Relaxed structures: LaNi2Ag3

In LaNi2Ag3, one Ni atom in 12 was replaced by Al or Mn. All runs used one cell of 36 atoms, in which the atoms and the lattice relaxed.

LaNi2Ag3 (P6/mmm), relaxed in PBEsol (VASP):
{"group": "P6/mmm", "cell": {"a": 5.338, "c": 4.27}, "sites": [["Ag", "3g", 0, 0.5, 0.5], ["La", "1a", 0, 0, 0], ["Ni", "2c", "1/3", "2/3", 0]]}

Al substituting for Ni in LaNi2Ag3 (P6/mmm), 1 in 12, relaxed in r2SCAN (VASP) (doubtful: the result may have an error that comes from the set-up or the analysis):
36
Lattice="0 0 8.5868 0.0279 9.4057 0 -8.1602 4.6787 0" pbc="T T T"
Ag -1.365 2.34 1.938
Ag -4.089 7.063 1.999
Ag -6.77 11.704 2.001
Ag -5.451 4.692 2.124
Ag -1.344 7.032 2.119
Ag -4.07 2.356 2.25
Ag -0.004 4.692 2.349
Ag -6.807 7.023 2.348
Ag -2.675 9.395 2.256
Ni -2.496 1.692 4.286
Ni -0.338 2.932 4.286
La -2.748 4.721 4.286
Ni -5.141 6.268 4.286
Ni -2.859 7.662 4.286
La -5.374 9.417 4.286
Ni -7.992 11.194 4.286
Ni -5.628 12.462 4.286
La -8.126 14.037 4.286
Ag -0.004 4.692 6.223
Ag -6.807 7.023 6.224
Ag -4.07 2.356 6.322
Ag -2.675 9.395 6.315
Ag -5.451 4.692 6.448
Ag -1.344 7.032 6.453
Ag -1.365 2.34 6.634
Ag -4.089 7.063 6.573
Ag -6.77 11.704 6.571
Ni -5.232 3.126 8.579
La -2.778 4.756 8.579
Ni -0.024 5.836 8.579
Ni -5.827 6.429 8.579
Al -7.927 7.942 8.579
Ni -2.593 8.015 8.579
La -5.198 9.518 8.579
Ni -2.819 10.883 8.579
La -8.11 13.994 8.579

Al substituting for Ni in LaNi2Ag3 (P6/mmm), 1 in 12, relaxed in PBEsol (VASP) (doubtful: the result may have an error that comes from the set-up or the analysis):
36
Lattice="0 0 8.5123 0.0274 9.2961 0 -8.0642 4.6243 0" pbc="T T T"
Ag -1.347 2.315 1.943
Ag -4.04 6.981 2.016
Ag -6.689 11.57 2.014
Ag -5.388 4.637 2.092
Ag -1.328 6.95 2.095
Ag -4.022 2.328 2.224
Ag -2.645 9.287 2.218
Ag -0.001 4.639 2.301
Ag -6.725 6.942 2.302
Ni -2.488 1.652 4.249
Ni -0.292 2.925 4.249
La -2.704 4.661 4.249
Ni -5.133 6.155 4.249
Ni -2.771 7.597 4.249
La -5.322 9.299 4.249
Ni -7.944 11.033 4.249
Ni -5.526 12.365 4.249
La -8.031 13.886 4.249
Ag -0.001 4.639 6.196
Ag -6.725 6.942 6.195
Ag -4.022 2.328 6.274
Ag -2.645 9.287 6.279
Ag -5.388 4.637 6.405
Ag -1.328 6.95 6.402
Ag -4.04 6.981 6.481
Ag -6.689 11.57 6.483
Ag -1.347 2.315 6.554
Ni -5.209 3.071 8.505
La -2.771 4.713 8.505
Ni -0.014 5.831 8.505
Ni -5.698 6.339 8.505
Al -7.85 7.84 8.505
Ni -2.595 7.881 8.505
La -5.14 9.405 8.505
Ni -2.768 10.779 8.505
La -8.019 13.801 8.505

Mn substituting for Ni in LaNi2Ag3 (P6/mmm), 1 in 12, spin-polarized, relaxed in r2SCAN (VASP):
{"group": "P-62m", "cell": {"a": 9.37, "c": 8.691}, "sites": [["Ag", "6i", 0, 0.1673, 0.2609], ["Ag", "12l", 0.1675, 0.4987, 0.2479], ["La", "3f", 0, 0.6495, 0], ["La", "3g", 0, 0.6637, 0.5], ["Mn", "1a", 0, 0, 0], ["Ni", "1b", 0, 0, 0.5], ["Ni", "2c", "1/3", "2/3", 0], ["Ni", "2d", "1/3", "2/3", 0.5], ["Ni", "3f", 0, 0.3068, 0], ["Ni", "3g", 0, 0.3485, 0.5]]}

Mn substituting for Ni in LaNi2Ag3 (P6/mmm), 1 in 12, spin-polarized, relaxed in PBEsol (VASP):
{"group": "P-62m", "cell": {"a": 9.264, "c": 8.588}, "sites": [["Ag", "6i", 0, 0.1669, 0.2584], ["Ag", "12l", 0.1673, 0.4988, 0.2483], ["La", "3f", 0, 0.6511, 0], ["La", "3g", 0, 0.6653, 0.5], ["Mn", "1a", 0, 0, 0], ["Ni", "1b", 0, 0, 0.5], ["Ni", "2c", "1/3", "2/3", 0], ["Ni", "2d", "1/3", "2/3", 0.5], ["Ni", "3f", 0, 0.3119, 0], ["Ni", "3g", 0, 0.344, 0.5]]}
